Relaxed structures: Cmcm ZrSi2(021) on C2/c Y2SiO5(11-1)

5 cells of ZrSi2(021) on 2 of Y2SiO5(11-1), with [31-2] along [112]; the film is strained by +3.9% and −4.0% in the plane and +0.1% along its normal. The learned potential PET-MAD placed the film on the substrate, for up to three pairs of terminations. DFT then relaxed up to 6 Å on each side of the interface, with the rest of the substrate held and the rest of the film rigid, and the same atoms of each slab alone.

The interface (160 O, 112 Si, 64 Y and 40 Zr atoms), relaxed in r2SCAN+rVV10:
376
Lattice="-0.1044 9.5448 0 -15.8952 0 0 0 0 50.4" pbc="T T F"
O -12.348 8.671 7.479
O -4.4 8.671 7.479
O -14.973 3.661 7.651
O -7.026 3.661 7.651
Y -11.811 6.621 7.798
Y -3.863 6.621 7.798
O -13.276 1.518 8.254
O -5.329 1.518 8.254
O -10.443 4.922 8.271
O -2.495 4.922 8.271
Y -14.486 8.827 8.342
Y -6.538 8.827 8.342
Si -14.66 2.329 8.499
Si -6.713 2.329 8.499
O -15.739 1.09 8.577
O -7.791 1.09 8.577
O -13.704 6.558 8.682
O -5.757 6.558 8.682
Y -11.501 0.55 9.056
Y -3.554 0.55 9.056
Y -15.432 5.214 9.112
Y -7.484 5.214 9.112
O -8.363 7.509 9.112
O -0.415 7.509 9.112
O -10.566 2.5 9.622
O -2.619 2.5 9.622
O -11.023 7.447 9.627
O -3.075 7.447 9.627
Si -10.592 4.134 9.675
Si -2.644 4.134 9.675
O -14.723 2.959 10.043
O -6.775 2.959 10.043
Si -9.541 7.928 10.164
Si -1.593 7.928 10.164
O -13.35 8.983 10.176
O -5.402 8.983 10.176
O -9.802 9.52 10.387
O -1.855 9.52 10.387
O -9.191 4.426 10.531
O -1.244 4.426 10.531
O -11.898 4.655 10.518
O -3.95 4.655 10.518
Y -8.673 1.972 10.938
Y -0.726 1.972 10.938
Y -12.725 6.748 11.035
Y -4.777 6.748 11.035
O -14.538 5.557 11.197
O -6.59 5.557 11.197
O -9.338 7.28 11.64
O -1.391 7.28 11.64
Si -13.607 0.057 11.661
Si -5.659 0.057 11.661
O -15.179 0.311 11.827
O -7.231 0.311 11.827
O -12.724 1.407 11.827
O -4.776 1.407 11.827
Y -13.507 3.555 11.779
Y -5.559 3.555 11.779
Y -8.414 5.396 12.446
Y -0.467 5.396 12.446
O -13.07 8.429 12.587
O -5.123 8.429 12.587
O -15.492 3.325 12.711
O -7.544 3.325 12.711
O -9.612 1.477 12.946
O -1.665 1.477 12.946
O -12.166 5.921 13.11
O -4.219 5.921 13.11
Y -8.884 8.903 13.189
Y -0.937 8.903 13.189
Y -11.618 1.236 13.823
Y -3.67 1.236 13.823
O -12.39 3.375 13.793
O -4.442 3.375 13.793
O -9.957 4.474 13.797
O -2.009 4.474 13.797
O -15.713 7.056 13.904
O -7.765 7.056 13.904
Si -11.531 4.738 14.036
Si -3.583 4.738 14.036
O -10.721 8.804 14.4
O -2.773 8.804 14.4
Y -8.553 2.803 14.592
Y -0.605 2.803 14.592
Y -12.551 7.6 14.648
Y -4.603 7.6 14.648
O -13.293 0.195 14.955
O -5.346 0.195 14.955
O -8.043 0.328 15.116
O -0.095 0.328 15.116
O -15.574 4.816 15.304
O -7.627 4.816 15.304
Si -15.687 6.441 15.412
Si -7.74 6.441 15.412
O -11.848 5.287 15.553
O -3.9 5.287 15.553
O -10.446 1.877 15.671
O -2.498 1.877 15.671
Si -14.554 0.723 15.812
Si -6.607 0.723 15.812
O -14.667 2.347 15.919
O -6.719 2.347 15.919
O -14.251 6.836 16.107
O -6.303 6.836 16.107
O -9.001 6.968 16.269
O -1.053 6.968 16.269
Y -13.741 4.36 16.632
Y -5.793 4.36 16.632
Y -9.848 9.109 16.576
Y -1.9 9.109 16.576
O -11.677 7.904 16.824
O -3.73 7.904 16.824
Si -10.763 2.426 17.188
Si -2.815 2.426 17.188
O -14.528 0.107 17.32
O -6.581 0.107 17.32
O -12.337 2.689 17.426
O -4.389 2.689 17.426
O -9.904 3.788 17.43
O -1.956 3.788 17.43
Y -10.676 5.928 17.4
Y -2.728 5.928 17.4
Y -13.514 7.805 18.035
Y -5.566 7.805 18.035
O -10.127 1.242 18.114
O -2.18 1.242 18.114
O -12.682 5.686 18.278
O -4.734 5.686 18.278
O -14.732 3.862 18.537
O -6.785 3.862 18.537
O -9.339 8.306 18.701
O -1.391 8.306 18.701
Y -13.9 1.744 18.78
Y -5.952 1.744 18.78
Y -8.79 3.621 19.414
Y -0.843 3.621 19.414
O -9.562 5.761 19.384
O -1.615 5.761 19.384
O -15.077 6.859 19.388
O -7.129 6.859 19.388
O -12.886 9.441 19.495
O -4.938 9.441 19.495
Si -8.703 7.123 19.627
Si -0.756 7.123 19.627
O -15.737 1.645 19.991
O -7.789 1.645 19.991
Y -9.619 0.44 20.239
Y -1.671 0.44 20.239
Y -13.673 5.189 20.183
Y -5.726 5.189 20.183
O -10.466 2.58 20.546
O -2.518 2.58 20.546
O -13.163 2.713 20.707
O -5.215 2.713 20.707
O -12.747 7.202 20.895
O -4.799 7.202 20.895
Si -12.86 8.826 21.003
Si -4.912 8.826 21.003
O -9.02 7.672 21.144
O -1.073 7.672 21.144
O -15.566 4.262 21.262
O -7.618 4.262 21.262
Si -11.727 3.108 21.403
Si -3.779 3.108 21.403
O -11.839 4.732 21.51
O -3.892 4.732 21.51
O -11.424 9.221 21.698
O -3.476 9.221 21.698
O -14.121 9.353 21.86
O -6.173 9.353 21.86
Y -14.863 1.949 22.167
Y -6.916 1.949 22.167
Y -10.913 6.745 22.223
Y -2.966 6.745 22.223
O -8.745 0.744 22.415
O -0.798 0.744 22.415
Si -15.883 4.811 22.779
Si -7.936 4.811 22.779
O -11.701 2.493 22.911
O -3.753 2.493 22.911
O -9.509 5.075 23.017
O -1.562 5.075 23.017
O -15.024 6.173 23.021
O -7.076 6.173 23.021
Y -15.796 8.313 22.991
Y -7.848 8.313 22.991
Y -10.582 0.645 23.626
Y -2.634 0.645 23.626
O -15.248 3.628 23.705
O -7.3 3.628 23.705
O -9.854 8.072 23.869
O -1.907 8.072 23.869
O -11.996 6.287 24.089
O -4.041 6.267 24.132
O -6.426 1.068 24.225
O -14.412 1.115 24.303
Y -11.118 4.172 24.289
Y -3.13 4.168 24.321
Y -13.978 5.971 25.033
O -14.698 8.111 24.983
O -4.298 9.216 24.962
O -12.296 9.266 24.955
O -2.062 2.32 25.117
O -10.003 2.353 25.052
Y -5.975 5.955 25.092
O -6.747 8.106 25.076
Si -13.867 9.484 25.234
Si -5.864 9.476 25.181
O -12.894 4.032 25.561
O -4.916 3.962 25.596
Y -14.708 2.793 25.842
Y -6.747 2.759 25.78
Y -10.895 7.597 25.776
Y -2.844 7.6 25.868
O -10.369 5.252 26.105
O -2.372 5.291 26.096
O -9.736 0.03 26.217
O -7.644 4.872 26.26
O -1.659 0.036 26.37
O -15.58 4.893 26.399
Si -9.922 1.625 26.497
Si -1.921 1.631 26.582
O -6.103 0.565 26.652
O -14.095 0.485 26.759
O -12.85 6.556 26.875
Si -8.988 5.41 27.008
O -8.44 1.903 27.142
Si -1.056 5.465 27.081
O -4.817 6.217 27.175
O -8.983 7.039 27.178
O -0.506 2.061 27.282
O -0.985 7.09 27.28
O -11.134 2.145 27.442
O -3.228 2.001 27.479
Y -11.905 4.337 27.636
Y -8.024 8.98 27.595
Y -3.959 4.146 27.687
O -13.727 3.14 27.932
O -3.806 8.469 27.932
O -5.866 2.947 27.968
O -11.845 8.698 27.97
Y -0.148 9.168 27.955
O -9.35 4.466 28.273
O -1.537 4.525 28.321
Si -12.74 7.409 28.253
Si -4.868 7.322 28.371
Y -4.862 0.789 28.495
O -6.279 8.052 28.512
Y -12.795 1.093 28.587
Y -7.811 2.917 28.949
O -14.199 7.906 28.873
Y -15.639 3.259 29.061
O -11.969 6.237 29.149
O -7.285 0.699 29.447
O -14.906 1.175 29.373
O -4.411 6.581 29.811
Si -1.744 0.794 30.587
Si -11.176 6.608 30.678
Si -14.226 8.302 30.668
Si -4.826 2.814 30.759
Si -8.012 4.875 30.906
Si -7.154 9.49 31.009
Si -10.257 1.712 31.064
Si -13.254 3.57 31.166
Si -0.565 5.462 31.181
Si -3.818 7.532 31.174
Zr -14.809 1.238 31.573
Zr -2.179 3.296 31.805
Zr -5.367 5.279 31.75
Zr -8.644 7.22 31.82
Zr -11.775 9.001 31.834
Zr -0.968 8.061 31.981
Zr -4.216 0.486 32.072
Zr -10.536 4.281 32.059
Zr -13.737 6.09 32.128
Zr -7.324 2.473 32.18
Si -8.982 0.256 32.596
Si -15.322 3.836 32.627
Si -2.633 5.873 32.584
Si -5.898 7.784 32.642
Si -12.146 2.026 32.661
Si -1.401 1.076 32.934
Si -4.601 3.086 33.078
Si -11.062 6.806 33.09
Si -14.207 8.725 33.099
Si -7.792 5.027 33.178
Si -5.87 1.278 34.036
Si -9.114 3.191 34.023
Si -12.276 5.034 34.037
Si -15.475 6.942 34.003
Si -2.752 8.891 33.983
Si -14.218 2.247 34.343
Si -1.502 4.174 34.35
Si -4.739 6.113 34.347
Si -7.924 8.057 34.344
Si -11.011 0.362 34.385
Zr -15.785 0.06 35.033
Zr -3.061 1.978 35.02
Zr -6.27 3.906 35.083
Zr -9.483 5.83 35.075
Zr -12.685 7.703 35.076
Zr -8.325 1.007 35.331
Zr -11.533 2.878 35.345
Zr -14.724 4.775 35.331
Zr -2.026 6.699 35.302
Zr -5.221 8.62 35.313
Si -13.107 0.689 36.026
Si -0.412 2.598 36.026
Si -3.612 4.507 36.026
Si -6.812 6.416 36.026
Si -10.011 8.325 36.026
Si -5.508 1.709 36.358
Si -8.708 3.618 36.358
Si -11.908 5.527 36.358
Si -15.108 7.436 36.358
Si -2.413 9.345 36.358
Si -10.004 1.853 37.312
Si -13.204 3.762 37.312
Si -0.509 5.67 37.312
Si -3.709 7.58 37.312
Si -6.909 9.489 37.312
Si -15.1 0.965 37.642
Si -2.405 2.873 37.642
Si -5.605 4.782 37.642
Si -8.805 6.691 37.642
Si -12.005 8.6 37.642
Zr -3.985 0.672 38.317
Zr -7.184 2.582 38.317
Zr -10.384 4.49 38.317
Zr -13.584 6.399 38.317
Zr -0.889 8.308 38.317
Zr -12.437 1.574 38.592
Zr -15.637 3.483 38.592
Zr -2.942 5.392 38.592
Zr -6.141 7.301 38.592
Zr -9.341 9.21 38.592
Si -1.31 1.289 39.269
Si -4.51 3.198 39.269
Si -7.71 5.107 39.269
Si -10.91 7.016 39.269
Si -14.11 8.925 39.269
Si -6.406 0.434 39.682
Si -9.606 2.343 39.682
Si -12.806 4.252 39.682
Si -0.111 6.161 39.682
Si -3.311 8.07 39.682
Si -10.902 0.554 40.595
Si -14.102 2.463 40.595
Si -1.407 4.372 40.595
Si -4.607 6.281 40.595
Si -7.807 8.19 40.595
Si -3.358 1.505 40.974
Si -6.558 3.414 40.974
Si -9.758 5.323 40.974
Si -12.958 7.232 40.974
Si -0.263 9.141 40.974
Zr -8.164 1.2 41.676
Zr -11.363 3.109 41.676
Zr -14.563 5.018 41.676
Zr -1.868 6.927 41.676
Zr -5.068 8.836 41.676
Zr -13.357 0.238 41.865
Zr -0.661 2.147 41.865
Zr -3.861 4.056 41.865
Zr -7.061 5.965 41.865
Zr -10.261 7.874 41.865
Si -5.344 1.89 42.446
Si -8.543 3.799 42.446
Si -11.743 5.708 42.446
Si -14.943 7.617 42.446
Si -2.248 9.526 42.446
Si -10.781 0.728 42.924
Si -13.98 2.637 42.924
Si -1.285 4.546 42.924
Si -4.485 6.455 42.924
Si -7.685 8.364 42.924

The strained slab of Cmcm ZrSi2(021) alone (80 Si and 40 Zr atoms), relaxed in r2SCAN+rVV10:
120
Lattice="-0.1044 9.5448 0 -15.8952 0 0 0 0 25.6" pbc="T T F"
Si -1.615 0.869 6.703
Si -4.814 2.778 6.703
Si -8.014 4.687 6.703
Si -11.214 6.596 6.703
Si -14.414 8.505 6.703
Si -10.237 1.632 7.122
Si -13.437 3.541 7.122
Si -0.742 5.45 7.122
Si -3.942 7.359 7.122
Si -7.141 9.268 7.122
Zr -14.938 1.384 7.773
Zr -2.243 3.293 7.773
Zr -5.443 5.202 7.773
Zr -8.643 7.111 7.773
Zr -11.843 9.02 7.773
Zr -4.175 0.426 7.975
Zr -7.375 2.336 7.975
Zr -10.575 4.244 7.975
Zr -13.775 6.153 7.975
Zr -1.08 8.062 7.975
Si -9.013 0.129 8.633
Si -12.213 2.038 8.633
Si -15.413 3.947 8.633
Si -2.718 5.856 8.633
Si -5.917 7.765 8.633
Si -1.499 1.051 9.029
Si -4.699 2.96 9.029
Si -7.898 4.869 9.029
Si -11.098 6.778 9.029
Si -14.298 8.687 9.029
Si -5.959 1.177 9.951
Si -9.159 3.086 9.951
Si -12.359 4.995 9.951
Si -15.559 6.904 9.951
Si -2.864 8.813 9.951
Si -11.056 0.347 10.341
Si -14.256 2.256 10.341
Si -1.561 4.165 10.341
Si -4.761 6.074 10.341
Si -7.961 7.983 10.341
Zr -15.822 0.05 11.016
Zr -3.127 1.959 11.016
Zr -6.327 3.868 11.016
Zr -9.527 5.777 11.016
Zr -12.727 7.686 11.016
Zr -8.374 0.954 11.316
Zr -11.574 2.863 11.316
Zr -14.774 4.772 11.316
Zr -2.079 6.681 11.316
Zr -5.279 8.59 11.316
Si -13.157 0.663 11.994
Si -0.461 2.572 11.994
Si -3.661 4.481 11.994
Si -6.861 6.39 11.994
Si -10.061 8.299 11.994
Si -5.558 1.683 12.326
Si -8.758 3.592 12.326
Si -11.957 5.501 12.326
Si -15.157 7.41 12.326
Si -2.462 9.319 12.326
Si -10.054 1.826 13.28
Si -13.254 3.735 13.28
Si -0.558 5.644 13.28
Si -3.758 7.553 13.28
Si -6.958 9.462 13.28
Si -15.15 0.938 13.61
Si -2.454 2.847 13.61
Si -5.654 4.756 13.61
Si -8.854 6.665 13.61
Si -12.054 8.574 13.61
Zr -4.034 0.646 14.285
Zr -7.234 2.555 14.285
Zr -10.434 4.464 14.285
Zr -13.634 6.373 14.285
Zr -0.939 8.282 14.285
Zr -12.487 1.548 14.56
Zr -15.687 3.457 14.56
Zr -2.991 5.366 14.56
Zr -6.191 7.275 14.56
Zr -9.391 9.184 14.56
Si -1.36 1.263 15.237
Si -4.56 3.172 15.237
Si -7.759 5.081 15.237
Si -10.959 6.99 15.237
Si -14.159 8.899 15.237
Si -6.456 0.408 15.65
Si -9.656 2.317 15.65
Si -12.856 4.226 15.65
Si -0.161 6.135 15.65
Si -3.361 8.044 15.65
Si -10.952 0.528 16.563
Si -14.152 2.437 16.563
Si -1.456 4.346 16.563
Si -4.656 6.255 16.563
Si -7.856 8.163 16.563
Si -3.408 1.479 16.942
Si -6.608 3.388 16.942
Si -9.807 5.297 16.942
Si -13.007 7.206 16.942
Si -0.312 9.115 16.942
Zr -8.213 1.174 17.644
Zr -11.413 3.083 17.644
Zr -14.613 4.992 17.644
Zr -1.918 6.901 17.644
Zr -5.118 8.81 17.644
Zr -13.406 0.212 17.833
Zr -0.711 2.121 17.833
Zr -3.911 4.03 17.833
Zr -7.111 5.939 17.833
Zr -10.311 7.848 17.833
Si -5.393 1.864 18.414
Si -8.593 3.773 18.414
Si -11.793 5.682 18.414
Si -14.993 7.591 18.414
Si -2.298 9.5 18.414
Si -10.83 0.702 18.892
Si -14.03 2.611 18.892
Si -1.335 4.52 18.892
Si -4.535 6.429 18.892
Si -7.735 8.338 18.892
